Relaxed structures: P-3m1 ZrS2(0001) on P63/mmc MoTe2(0001)

7 cells of ZrS2(0001) on 7 of MoTe2(0001), with [4-510] along [5-4-10]; the film is strained by −3.6% and −3.6% in the plane and +3.6% along its normal. The learned potential PET-MAD placed the film on the substrate, for up to three pairs of terminations. DFT then relaxed up to 6 Å on each side of the interface, with the rest of the substrate held and the rest of the film rigid, and the same atoms of each slab alone.

The interface (28 Mo, 56 S, 56 Te and 28 Zr atoms), relaxed in r2SCAN+rVV10:
168
Lattice="-1.7729 9.2123 0 -7.0916 -6.1415 0 0 0 64" pbc="T T F"
Te -7.097 -2.047 7.483
Te -3.551 -2.047 7.483
Te -5.324 1.024 7.483
Te -1.778 1.024 7.483
Te -7.097 4.094 7.483
Te -3.551 4.094 7.483
Te -1.778 7.165 7.483
Mo -7.099 -4.094 9.273
Mo -5.326 -1.023 9.273
Mo -1.78 -1.023 9.273
Mo -7.099 2.048 9.273
Mo -3.553 2.048 9.273
Mo -5.326 5.119 9.273
Mo -1.78 5.119 9.273
Te -7.098 -2.047 11.067
Te -3.552 -2.047 11.067
Te -5.325 1.023 11.067
Te -1.779 1.023 11.067
Te -7.098 4.094 11.067
Te -3.552 4.094 11.067
Te -1.779 7.165 11.067
Te -7.092 -4.094 14.545
Te -5.319 -1.024 14.545
Te -1.773 -1.024 14.545
Te -7.092 2.047 14.545
Te -3.546 2.047 14.545
Te -5.319 5.118 14.545
Te -1.773 5.118 14.545
Mo -7.092 -2.047 16.34
Mo -3.546 -2.047 16.34
Mo -5.319 1.024 16.34
Mo -1.773 1.024 16.34
Mo -7.092 4.094 16.34
Mo -3.546 4.094 16.34
Mo -1.773 7.165 16.34
Te -7.092 -4.094 18.135
Te -5.319 -1.024 18.135
Te -1.773 -1.024 18.135
Te -7.092 2.047 18.135
Te -3.546 2.047 18.135
Te -5.319 5.118 18.135
Te -1.773 5.118 18.135
Te -7.092 -2.047 21.664
Te -3.546 -2.047 21.664
Te -5.319 1.024 21.664
Te -1.773 1.024 21.664
Te -7.092 4.094 21.664
Te -3.546 4.094 21.664
Te -1.773 7.165 21.664
Mo -7.092 -4.094 23.46
Mo -5.319 -1.024 23.46
Mo -1.773 -1.024 23.46
Mo -7.092 2.047 23.46
Mo -3.546 2.047 23.46
Mo -5.319 5.118 23.46
Mo -1.773 5.118 23.46
Te -7.092 -2.047 25.255
Te -3.546 -2.047 25.255
Te -5.319 1.024 25.255
Te -1.773 1.024 25.255
Te -7.092 4.094 25.255
Te -3.546 4.094 25.255
Te -1.773 7.165 25.255
Te -7.089 -4.11 28.682
Te -5.325 -1.036 28.686
Te -1.768 -1.046 28.686
Te -7.089 2.033 28.68
Te -3.537 2.039 28.685
Te -5.318 5.103 28.678
Te -1.77 5.103 28.683
Mo -7.099 -2.069 30.477
Mo -3.554 -2.068 30.469
Mo -5.316 1.018 30.469
Mo -1.764 1.004 30.472
Mo -7.09 4.077 30.47
Mo -3.546 4.09 30.475
Mo -1.761 7.143 30.476
Te -7.085 -4.12 32.271
Te -1.774 -1.052 32.253
Te -5.324 -1.028 32.252
Te -7.081 2.037 32.269
Te -3.532 2.039 32.254
Te -5.328 5.106 32.268
Te -1.773 5.102 32.278
S -4.832 -1.739 35.713
S -1.549 -0.409 35.72
S -7.625 0.457 35.701
S -4.343 1.769 35.717
S -1.052 3.091 35.7
S -7.12 3.965 35.689
S -3.825 5.285 35.702
Zr -6.107 -3.345 37.197
Zr -2.812 -2.028 37.217
Zr -5.601 0.165 37.22
Zr -2.309 1.484 37.221
Zr -8.385 2.361 37.209
Zr -5.095 3.675 37.21
Zr -1.8 4.992 37.213
S -6.867 -1.449 38.707
S -3.574 -0.127 38.717
S -0.273 1.195 38.709
S -6.363 2.071 38.711
S -3.069 3.389 38.712
S -5.856 5.572 38.707
S -2.554 6.892 38.71
S -4.838 -1.732 41.653
S -1.546 -0.416 41.653
S -7.625 0.461 41.653
S -4.332 1.777 41.653
S -1.039 3.093 41.653
S -7.118 3.97 41.653
S -3.825 5.286 41.653
Zr -6.104 -3.34 43.156
Zr -2.812 -2.024 43.156
Zr -5.598 0.17 43.156
Zr -2.305 1.486 43.156
Zr -8.383 2.363 43.156
Zr -5.091 3.679 43.156
Zr -1.798 4.995 43.156
S -6.865 -1.439 44.659
S -3.573 -0.123 44.659
S -0.28 1.193 44.659
S -6.359 2.07 44.659
S -3.066 3.386 44.659
S -5.852 5.579 44.659
S -2.56 6.896 44.659
S -4.838 -1.732 47.719
S -1.546 -0.416 47.719
S -7.625 0.461 47.719
S -4.332 1.777 47.719
S -1.039 3.093 47.719
S -7.118 3.97 47.719
S -3.825 5.286 47.719
Zr -6.104 -3.34 49.222
Zr -2.812 -2.024 49.222
Zr -5.598 0.17 49.222
Zr -2.305 1.486 49.222
Zr -8.383 2.363 49.222
Zr -5.091 3.679 49.222
Zr -1.798 4.995 49.222
S -6.865 -1.439 50.725
S -3.573 -0.123 50.725
S -0.28 1.193 50.725
S -6.359 2.07 50.725
S -3.066 3.386 50.725
S -5.852 5.579 50.725
S -2.56 6.896 50.725
S -4.836 -1.731 53.645
S -1.543 -0.415 53.645
S -7.622 0.462 53.645
S -4.329 1.778 53.645
S -1.037 3.095 53.645
S -7.115 3.972 53.645
S -3.823 5.288 53.645
Zr -6.095 -3.343 55.144
Zr -2.803 -2.027 55.144
Zr -5.589 0.166 55.144
Zr -2.296 1.482 55.144
Zr -8.375 2.36 55.144
Zr -5.082 3.676 55.144
Zr -1.79 4.992 55.144
S -6.86 -1.44 56.649
S -3.568 -0.124 56.649
S -0.275 1.192 56.649
S -6.354 2.069 56.649
S -3.061 3.385 56.649
S -5.847 5.579 56.649
S -2.555 6.895 56.649

The strained slab of P-3m1 ZrS2(0001) alone (56 S and 28 Zr atoms), relaxed in r2SCAN+rVV10:
84
Lattice="-1.7729 9.2123 0 -7.0916 -6.1415 0 0 0 34.56" pbc="T T F"
S -4.841 -1.748 6.81
S -1.549 -0.431 6.811
S -7.628 0.447 6.811
S -4.334 1.763 6.81
S -1.042 3.079 6.811
S -7.121 3.956 6.811
S -3.828 5.272 6.812
Zr -6.107 -3.357 8.311
Zr -2.814 -2.041 8.312
Zr -5.6 0.152 8.308
Zr -2.308 1.468 8.311
Zr -8.386 2.346 8.312
Zr -5.094 3.662 8.312
Zr -1.801 4.978 8.312
S -6.865 -1.455 9.811
S -3.574 -0.139 9.811
S -0.281 1.177 9.812
S -6.359 2.053 9.811
S -3.067 3.37 9.812
S -5.853 5.564 9.812
S -2.561 6.88 9.812
S -4.842 -1.743 12.742
S -1.549 -0.427 12.742
S -7.628 0.451 12.742
S -4.335 1.767 12.742
S -1.043 3.083 12.742
S -7.121 3.96 12.742
S -3.829 5.276 12.742
Zr -6.108 -3.35 14.245
Zr -2.815 -2.034 14.245
Zr -5.601 0.16 14.245
Zr -2.309 1.476 14.245
Zr -8.387 2.353 14.245
Zr -5.095 3.669 14.245
Zr -1.802 4.985 14.245
S -6.869 -1.45 15.748
S -3.576 -0.133 15.748
S -0.284 1.183 15.748
S -6.362 2.06 15.748
S -3.07 3.376 15.748
S -5.856 5.569 15.748
S -2.563 6.885 15.748
S -4.842 -1.743 18.808
S -1.549 -0.427 18.808
S -7.628 0.451 18.808
S -4.335 1.767 18.808
S -1.043 3.083 18.808
S -7.121 3.96 18.808
S -3.829 5.276 18.808
Zr -6.108 -3.35 20.311
Zr -2.815 -2.034 20.311
Zr -5.601 0.16 20.311
Zr -2.309 1.476 20.311
Zr -8.387 2.353 20.311
Zr -5.095 3.669 20.311
Zr -1.802 4.985 20.311
S -6.869 -1.45 21.814
S -3.576 -0.133 21.814
S -0.284 1.183 21.814
S -6.362 2.06 21.814
S -3.07 3.376 21.814
S -5.856 5.569 21.814
S -2.563 6.885 21.814
S -4.839 -1.741 24.734
S -1.546 -0.425 24.734
S -7.625 0.452 24.734
S -4.332 1.768 24.734
S -1.04 3.084 24.734
S -7.119 3.962 24.734
S -3.826 5.278 24.734
Zr -6.099 -3.353 26.233
Zr -2.806 -2.037 26.233
Zr -5.592 0.156 26.233
Zr -2.3 1.472 26.233
Zr -8.378 2.349 26.233
Zr -5.086 3.665 26.233
Zr -1.793 4.982 26.233
S -6.864 -1.45 27.738
S -3.571 -0.134 27.738
S -0.279 1.182 27.738
S -6.357 2.059 27.738
S -3.065 3.375 27.738
S -5.851 5.569 27.738
S -2.558 6.885 27.738
